Relaxed structures from a DFT study of Co on Ge's site at the 90° Shockley partial in Ge (Fd-3m)

They can include metastable forms and reference structures, such as a clean host or a free molecule. Learned potentials proposed many of the starting structures, and made any amorphous part.

The defect in the perfect supercell (CoGe575, charge +1), relaxed in r2SCAN:
576
Lattice="20.8635 -19.6703 0 20.8635 19.6703 0 0 0 16.0607" pbc="T T T"
Ge 20.863 -17.212 0
Ge 23.182 -16.392 -0.001
Ge 16.228 -13.935 -0.001
Ge 23.183 -13.933 -0.001
Ge 18.546 -13.115 0
Ge 25.502 -13.113 -0.001
Ge 11.591 -10.656 -0.001
Ge 18.546 -10.656 -0.001
Ge 13.909 -9.837 -0.001
Ge 20.865 -9.835 -0.001
Ge 13.909 -7.378 -0.001
Ge 20.866 -7.377 -0.001
Ge 9.272 -6.558 0
Ge 16.228 -6.558 -0.001
Ge 9.272 -4.099 0
Ge 16.227 -4.099 -0.001
Ge 23.184 -4.098 -0.002
Ge 30.145 -4.102 0
Ge 4.636 -3.278 0
Ge 11.59 -3.279 -0.001
Ge 18.545 -3.278 -0.001
Ge 4.636 -0.82 0
Ge 11.59 -0.82 0
Ge 18.545 -0.819 -0.001
Ge 25.501 -0.821 -0.001
Ge 39.407 -0.821 0.001
Ge 0 -0.001 0
Ge 6.954 0 -0.001
Ge 13.908 -0.001 -0.001
Ge 20.863 0 -0.001
Ge 34.773 -0.004 0.001
Ge 6.955 2.459 0
Ge 13.908 2.459 -0.001
Ge 20.863 2.458 0
Ge 27.818 2.456 0
Ge 34.773 2.458 0
Ge 9.273 3.279 -0.001
Ge 16.226 3.278 -0.001
Ge 23.181 3.278 -0.001
Ge 30.136 3.274 0
Ge 37.091 3.275 0
Ge 9.274 5.74 -0.002
Ge 16.226 5.739 -0.001
Ge 23.181 5.736 0
Ge 30.137 5.735 0
Ge 18.544 6.558 0
Ge 25.499 6.556 0
Ge 32.454 6.554 0
Ge 25.499 9.014 0.001
Ge 20.861 9.835 0.001
Ge 27.817 9.833 0
Ge 20.86 12.293 0.001
Ge 27.817 12.292 0
Ge 23.18 13.114 0.001
Ge 23.18 15.572 0.001
Ge 18.544 16.391 0.001
Ge 19.705 -16.393 2.008
Ge 19.706 -13.934 2.007
Ge 26.66 -13.933 2.007
Ge 15.069 -13.116 2.007
Ge 22.024 -13.114 2.007
Ge 15.069 -10.656 2.007
Ge 22.024 -10.655 2.006
Ge 28.982 -10.653 2.005
Ge 10.432 -9.837 2.007
Ge 17.387 -9.836 2.007
Ge 24.344 -9.835 2.006
Ge 10.431 -7.378 2.008
Ge 17.388 -7.377 2.006
Ge 24.35 -7.378 2.002
Ge 31.303 -7.37 1.996
Ge 12.75 -6.558 2.007
Ge 19.706 -6.556 2.006
Ge 26.672 -6.556 2.001
Ge 33.625 -6.562 1.975
Ge 5.794 -4.099 2.008
Ge 12.749 -4.099 2.007
Ge 19.705 -4.097 2.007
Ge 26.662 -4.099 2.005
Ge 33.609 -4.103 2.004
Ge 8.113 -3.278 2.007
Ge 15.068 -3.279 2.007
Ge 22.023 -3.278 2.006
Ge 28.98 -3.28 2.005
Ge 35.928 -3.284 2.004
Ge 1.158 -0.82 2.008
Ge 8.113 -0.82 2.007
Ge 15.067 -0.82 2.007
Ge 22.023 -0.82 2.007
Ge 28.979 -0.822 2.006
Ge 35.932 -0.825 2.008
Ge 3.476 0 2.008
Ge 10.431 0 2.007
Ge 17.385 0 2.007
Ge 24.341 0 2.006
Ge 31.297 -0.007 2.007
Ge 38.249 -0.002 2.008
Ge 3.477 2.458 2.007
Ge 10.431 2.46 2.007
Ge 17.386 2.46 2.007
Ge 24.341 2.458 2.008
Ge 31.298 2.455 2.006
Ge 38.25 2.457 2.008
Ge 5.795 3.278 2.007
Ge 12.749 3.279 2.006
Ge 19.704 3.278 2.007
Ge 26.659 3.277 2.007
Ge 33.614 3.275 2.008
Ge 12.749 5.74 2.005
Ge 19.704 5.737 2.007
Ge 26.659 5.736 2.008
Ge 33.614 5.735 2.007
Ge 8.114 6.558 2.006
Ge 15.063 6.564 2
Ge 22.022 6.556 2.008
Ge 28.977 6.554 2.008
Ge 15.064 9.028 2
Ge 22.021 9.015 2.008
Ge 28.977 9.013 2.008
Ge 10.436 9.841 1.999
Ge 17.384 9.836 2.006
Ge 24.339 9.835 2.008
Ge 17.378 12.292 2.007
Ge 24.338 12.293 2.009
Ge 19.699 13.115 2.005
Ge 26.657 13.113 2.008
Ge 19.702 15.572 2.009
Ge 22.021 16.392 2.008
Ge 20.864 -17.212 4.015
Ge 23.181 -16.392 4.015
Ge 16.228 -13.935 4.015
Ge 23.183 -13.934 4.014
Ge 18.546 -13.114 4.015
Ge 25.5 -13.114 4.014
Ge 11.592 -10.656 4.015
Ge 18.547 -10.656 4.014
Ge 25.502 -10.656 4.013
Ge 13.91 -9.836 4.015
Ge 20.865 -9.836 4.014
Ge 27.82 -9.836 4.012
Ge 13.91 -7.377 4.015
Ge 20.869 -7.378 4.012
Ge 27.823 -7.378 4.011
Ge 9.271 -6.558 4.015
Ge 16.229 -6.557 4.014
Ge 23.188 -6.556 4.011
Ge 30.141 -6.557 4.008
Ge 9.271 -4.099 4.015
Ge 16.227 -4.098 4.015
Ge 23.184 -4.099 4.013
Ge 30.139 -4.1 4.013
Ge 37.088 -4.097 4.014
Ge 4.635 -3.279 4.015
Ge 11.59 -3.279 4.014
Ge 18.545 -3.278 4.014
Ge 25.502 -3.279 4.013
Ge 32.455 -3.281 4.016
Ge 4.635 -0.82 4.015
Ge 11.589 -0.82 4.015
Ge 18.545 -0.818 4.015
Ge 25.501 -0.821 4.013
Ge 32.456 -0.823 4.016
Ge 39.408 -0.821 4.016
Ge -0.001 -0.001 4.016
Ge 6.953 0 4.015
Ge 13.908 0 4.014
Ge 20.863 0 4.014
Ge 27.819 -0.002 4.013
Ge 34.774 -0.002 4.015
Ge 6.954 2.458 4.015
Ge 13.907 2.46 4.014
Ge 20.863 2.459 4.015
Ge 27.819 2.457 4.014
Ge 34.774 2.456 4.016
Ge 9.272 3.279 4.015
Ge 16.224 3.281 4.012
Ge 23.181 3.278 4.015
Ge 30.137 3.273 4.015
Ge 37.091 3.277 4.015
Ge 9.273 5.737 4.014
Ge 16.224 5.743 4.012
Ge 23.181 5.737 4.016
Ge 30.138 5.734 4.015
Ge 11.59 6.558 4.013
Ge 18.543 6.557 4.014
Ge 25.499 6.556 4.016
Ge 32.455 6.555 4.015
Ge 11.589 9.017 4.01
Ge 18.544 9.015 4.016
Ge 25.499 9.014 4.016
Ge 13.907 9.837 4.011
Ge 20.862 9.836 4.015
Ge 27.817 9.833 4.016
Ge 13.911 12.293 4.007
Ge 20.858 12.293 4.016
Ge 27.816 12.291 4.016
Ge 16.225 13.114 4.016
Ge 23.177 13.115 4.015
Ge 23.179 15.572 4.016
Ge 18.543 16.391 4.016
Ge 19.704 -16.393 6.023
Ge 19.705 -13.935 6.022
Ge 26.66 -13.934 6.021
Ge 15.069 -13.115 6.022
Ge 22.023 -13.115 6.022
Ge 15.069 -10.656 6.022
Ge 22.024 -10.656 6.021
Ge 28.978 -10.655 6.02
Ge 10.432 -9.837 6.022
Ge 17.388 -9.836 6.022
Ge 24.342 -9.837 6.021
Ge 10.431 -7.378 6.023
Ge 17.39 -7.378 6.021
Ge 24.344 -7.379 6.02
Ge 31.296 -7.378 6.019
Ge 12.75 -6.558 6.022
Ge 19.709 -6.556 6.021
Ge 26.662 -6.557 6.019
Ge 33.611 -6.557 6.022
Ge 5.793 -4.099 6.023
Ge 12.749 -4.099 6.022
Ge 19.706 -4.098 6.021
Ge 26.661 -4.1 6.021
Ge 33.614 -4.101 6.025
Ge 8.112 -3.279 6.023
Ge 15.067 -3.279 6.022
Ge 22.024 -3.279 6.021
Ge 28.978 -3.28 6.021
Ge 35.931 -3.281 6.025
Ge 1.158 -0.82 6.023
Ge 8.112 -0.821 6.022
Ge 15.067 -0.819 6.022
Ge 22.024 -0.82 6.021
Ge 28.979 -0.821 6.022
Ge 35.931 -0.822 6.024
Ge 3.476 0 6.023
Ge 10.43 -0.001 6.022
Ge 17.384 0.002 6.021
Ge 24.342 -0.001 6.021
Ge 31.296 -0.004 6.024
Ge 38.249 -0.002 6.024
Ge 3.477 2.458 6.022
Ge 10.43 2.458 6.022
Ge 17.384 2.463 6.022
Ge 24.341 2.457 6.022
Ge 31.297 2.455 6.024
Ge 38.25 2.457 6.023
Ge 5.795 3.278 6.022
Ge 12.748 3.278 6.022
Ge 19.703 3.279 6.022
Ge 26.66 3.276 6.022
Ge 33.615 3.276 6.023
Ge 12.747 5.737 6.021
Ge 19.703 5.738 6.023
Ge 26.66 5.735 6.023
Ge 33.615 5.735 6.023
Ge 8.114 6.557 6.021
Ge 15.065 6.557 6.022
Ge 22.021 6.557 6.023
Ge 28.978 6.552 6.023
Ge 15.067 9.016 6.021
Ge 22.02 9.015 6.024
Ge 28.978 9.012 6.023
Ge 10.433 9.834 6.021
Ge 17.384 9.835 6.023
Ge 24.339 9.835 6.024
Ge 17.384 12.292 6.026
Ge 24.334 12.292 6.024
Ge 19.701 13.115 6.024
Ge 26.654 13.113 6.023
Ge 19.702 15.573 6.025
Ge 22.02 16.392 6.024
Ge 20.863 -17.213 8.03
Ge 23.181 -16.393 8.03
Ge 16.228 -13.935 8.03
Ge 23.182 -13.934 8.029
Ge 18.546 -13.115 8.03
Ge 25.5 -13.114 8.029
Ge 11.591 -10.657 8.03
Ge 18.547 -10.656 8.03
Ge 25.502 -10.656 8.028
Ge 13.91 -9.837 8.03
Ge 20.865 -9.836 8.029
Ge 27.82 -9.837 8.029
Ge 13.91 -7.378 8.03
Ge 20.867 -7.378 8.03
Ge 27.821 -7.379 8.028
Ge 9.271 -6.558 8.03
Ge 16.229 -6.557 8.029
Ge 23.186 -6.557 8.028
Ge 30.138 -6.558 8.027
Ge 9.271 -4.099 8.03
Ge 16.227 -4.098 8.029
Ge 23.183 -4.099 8.029
Ge 30.138 -4.101 8.03
Ge 37.087 -4.098 8.036
Ge 4.634 -3.279 8.031
Ge 11.59 -3.279 8.03
Ge 18.545 -3.278 8.029
Ge 25.501 -3.279 8.029
Ge 32.455 -3.284 8.036
Ge 4.635 -0.82 8.03
Ge 11.589 -0.82 8.03
Ge 18.545 -0.818 8.029
Ge 25.501 -0.821 8.029
Ge 32.456 -0.825 8.033
Ge 39.408 -0.821 8.032
Ge -0.002 -0.001 8.031
Ge 6.953 -0.001 8.03
Ge 13.908 -0.001 8.03
Ge 20.864 0 8.029
Ge 27.819 -0.002 8.029
Ge 34.773 -0.003 8.033
Ge 6.954 2.458 8.03
Ge 13.907 2.459 8.03
Ge 20.864 2.458 8.03
Ge 27.819 2.457 8.03
Ge 34.774 2.455 8.03
Ge 9.271 3.278 8.029
Ge 16.224 3.28 8.031
Ge 23.182 3.277 8.029
Ge 30.138 3.272 8.032
Ge 37.091 3.276 8.03
Ge 9.272 5.737 8.029
Ge 16.225 5.741 8.031
Ge 23.181 5.736 8.03
Ge 30.138 5.733 8.032
Ge 11.59 6.557 8.029
Ge 18.543 6.557 8.032
Ge 25.499 6.555 8.03
Ge 32.455 6.554 8.03
Ge 11.588 9.016 8.031
Ge 18.544 9.015 8.032
Ge 25.499 9.014 8.031
Ge 13.906 9.835 8.031
Ge 20.861 9.835 8.032
Ge 27.817 9.833 8.03
Ge 13.908 12.291 8.039
Ge 20.855 12.292 8.035
Ge 27.816 12.291 8.03
Ge 16.222 13.113 8.035
Ge 23.175 13.114 8.034
Ge 23.179 15.572 8.032
Ge 18.542 16.39 8.033
Ge 19.704 -16.393 10.038
Ge 19.706 -13.935 10.037
Ge 26.659 -13.934 10.036
Ge 15.069 -13.117 10.037
Ge 22.024 -13.114 10.037
Ge 15.069 -10.657 10.037
Ge 22.024 -10.656 10.037
Ge 28.981 -10.655 10.036
Ge 10.432 -9.837 10.037
Ge 17.387 -9.837 10.037
Ge 24.343 -9.836 10.036
Ge 10.431 -7.378 10.037
Ge 17.387 -7.378 10.037
Ge 24.346 -7.379 10.038
Ge 31.297 -7.372 10.039
Ge 12.75 -6.558 10.037
Ge 19.706 -6.557 10.036
Ge 26.667 -6.556 10.036
Ge 5.794 -4.099 10.038
Ge 12.749 -4.099 10.037
Ge 19.705 -4.098 10.037
Ge 26.661 -4.1 10.037
Ge 33.608 -4.109 10.05
Ge 8.113 -3.279 10.038
Ge 15.067 -3.279 10.037
Ge 22.023 -3.279 10.036
Ge 28.979 -3.28 10.038
Ge 35.926 -3.286 10.046
Ge 1.157 -0.821 10.039
Ge 8.113 -0.82 10.037
Ge 15.067 -0.82 10.037
Ge 22.023 -0.82 10.037
Ge 28.979 -0.822 10.038
Ge 35.931 -0.827 10.04
Ge 3.476 -0.001 10.038
Ge 10.431 -0.001 10.037
Ge 17.385 0 10.037
Ge 24.341 -0.001 10.037
Ge 31.298 -0.012 10.042
Ge 38.248 -0.003 10.039
Ge 3.477 2.458 10.037
Ge 10.431 2.459 10.037
Ge 17.386 2.46 10.037
Ge 24.341 2.458 10.037
Ge 31.298 2.451 10.042
Ge 38.25 2.456 10.038
Ge 5.795 3.278 10.037
Ge 12.749 3.277 10.037
Ge 19.704 3.278 10.037
Ge 26.659 3.277 10.037
Ge 33.614 3.274 10.038
Ge 12.748 5.737 10.037
Ge 19.704 5.737 10.039
Ge 26.659 5.735 10.038
Ge 33.614 5.734 10.038
Ge 8.114 6.557 10.037
Ge 15.064 6.558 10.041
Ge 22.022 6.556 10.038
Ge 28.977 6.554 10.038
Ge 15.066 9.02 10.039
Ge 22.021 9.014 10.04
Ge 28.977 9.014 10.038
Ge 10.435 9.838 10.041
Ge 17.382 9.835 10.041
Ge 24.339 9.834 10.038
Ge 17.369 12.291 10.048
Ge 24.338 12.292 10.039
Ge 19.692 13.114 10.046
Ge 26.657 13.113 10.038
Ge 19.7 15.571 10.041
Ge 22.02 16.391 10.04
Ge 33.62 -6.568 10.07
Ge 20.863 -17.213 12.046
Ge 23.182 -16.393 12.045
Ge 16.227 -13.936 12.045
Ge 23.182 -13.934 12.045
Ge 18.546 -13.116 12.045
Ge 25.502 -13.114 12.044
Ge 11.591 -10.656 12.045
Ge 18.546 -10.657 12.045
Ge 25.501 -10.656 12.044
Ge 13.909 -9.837 12.045
Ge 20.865 -9.836 12.044
Ge 27.822 -9.835 12.043
Ge 13.909 -7.378 12.045
Ge 20.865 -7.377 12.044
Ge 27.825 -7.379 12.047
Ge 9.272 -6.558 12.045
Ge 16.228 -6.558 12.044
Ge 23.185 -6.557 12.043
Ge 9.272 -4.099 12.045
Ge 16.227 -4.099 12.045
Ge 23.183 -4.099 12.044
Ge 30.143 -4.104 12.043
Ge 4.636 -3.279 12.046
Ge 11.59 -3.28 12.045
Ge 18.545 -3.278 12.044
Ge 25.502 -3.28 12.045
Ge 4.635 -0.82 12.045
Ge 11.59 -0.82 12.045
Ge 18.545 -0.819 12.045
Ge 25.501 -0.821 12.044
Ge 39.406 -0.824 12.047
Ge -0.002 -0.002 12.046
Ge 6.954 -0.001 12.045
Ge 13.908 -0.001 12.045
Ge 20.863 0 12.044
Ge 27.819 -0.002 12.046
Ge 34.772 -0.007 12.047
Ge 6.954 2.458 12.045
Ge 13.909 2.459 12.045
Ge 20.864 2.458 12.045
Ge 27.818 2.456 12.045
Ge 34.773 2.455 12.047
Ge 9.272 3.277 12.045
Ge 16.226 3.278 12.045
Ge 23.182 3.278 12.045
Ge 30.136 3.274 12.045
Ge 37.091 3.274 12.045
Ge 9.273 5.737 12.044
Ge 16.227 5.739 12.046
Ge 23.181 5.736 12.046
Ge 30.137 5.735 12.046
Ge 11.59 6.555 12.045
Ge 18.544 6.557 12.046
Ge 25.499 6.556 12.045
Ge 32.455 6.554 12.045
Ge 11.595 9.016 12.05
Ge 18.543 9.016 12.05
Ge 25.499 9.014 12.046
Ge 20.861 9.834 12.046
Ge 27.817 9.833 12.045
Ge 13.905 9.853 12.049
Ge 20.86 12.292 12.047
Ge 27.817 12.292 12.046
Ge 23.179 13.113 12.046
Ge 23.18 15.571 12.046
Ge 18.539 16.388 12.049
Ge 30.154 -6.562 12.059
Ge 37.082 -4.108 12.057
Ge 32.467 -3.305 12.074
Ge 32.459 -0.834 12.055
Ge 16.185 13.103 12.062
Ge 13.832 12.321 12.165
Ge 28.986 -10.643 14.05
Ge 31.309 -9.803 14.048
Ge 31.429 -7.328 14.034
Ge 19.703 -16.397 14.053
Ge 19.703 -13.936 14.053
Ge 26.662 -13.928 14.052
Ge 15.069 -13.116 14.053
Ge 22.023 -13.116 14.052
Ge 15.068 -10.656 14.053
Ge 22.022 -10.656 14.052
Ge 10.431 -9.837 14.053
Ge 17.387 -9.836 14.052
Ge 24.343 -9.836 14.051
Ge 10.431 -7.378 14.053
Ge 17.387 -7.377 14.052
Ge 24.343 -7.378 14.051
Ge 12.75 -6.558 14.053
Ge 19.706 -6.557 14.052
Ge 26.664 -6.557 14.051
Co 33.613 -6.554 14.054
Ge 33.605 -4.238 14.07
Ge 5.794 -4.099 14.053
Ge 12.75 -4.099 14.053
Ge 19.705 -4.098 14.052
Ge 26.664 -4.098 14.051
Ge 8.113 -3.279 14.053
Ge 15.068 -3.279 14.052
Ge 22.023 -3.279 14.052
Ge 28.984 -3.284 14.052
Ge 35.901 -3.303 14.058
Ge 1.158 -0.819 14.054
Ge 8.113 -0.82 14.053
Ge 15.068 -0.82 14.053
Ge 22.023 -0.82 14.052
Ge 28.978 -0.825 14.052
Ge 35.923 -0.832 14.055
Ge 3.478 0.001 14.053
Ge 10.431 -0.001 14.053
Ge 17.385 0 14.052
Ge 24.341 -0.001 14.052
Ge 31.296 -0.006 14.054
Ge 38.245 -0.01 14.054
Ge 3.478 2.461 14.053
Ge 10.431 2.459 14.053
Ge 17.386 2.46 14.053
Ge 24.341 2.457 14.053
Ge 31.296 2.456 14.053
Ge 38.246 2.453 14.053
Ge 5.798 3.281 14.052
Ge 12.749 3.277 14.052
Ge 19.704 3.278 14.053
Ge 26.659 3.277 14.053
Ge 33.614 3.275 14.053
Ge 12.75 5.738 14.052
Ge 19.704 5.737 14.054
Ge 26.659 5.735 14.053
Ge 33.614 5.736 14.053
Ge 8.121 6.563 14.051
Ge 15.066 6.557 14.053
Ge 22.022 6.557 14.053
Ge 28.977 6.554 14.053
Ge 15.06 9.019 14.052
Ge 22.021 9.015 14.054
Ge 28.977 9.013 14.053
Ge 17.379 9.839 14.054
Ge 24.339 9.834 14.053
Ge 17.378 12.298 14.055
Ge 24.338 12.293 14.054
Ge 19.701 13.113 14.054
Ge 26.657 13.113 14.053
Ge 19.702 15.571 14.055
Ge 22.022 16.392 14.054
Ge 13.852 12.347 15.942
Ge 27.836 -7.377 16.049
Ge 30.169 -6.56 16.03
Ge 32.465 -3.29 16.045
Ge 13.905 9.871 16.048
Ge 25.502 -10.655 16.058
Ge 27.824 -9.833 16.057
Ge 23.185 -6.556 16.059
Ge 37.088 -4.104 16.056
Ge 25.502 -3.279 16.058
Ge 32.458 -0.824 16.058
Ge 27.819 -0.002 16.059
Ge 11.592 6.561 16.058
Ge 11.597 9.024 16.05
Ge 18.543 9.016 16.058
Ge 16.203 13.108 16.057
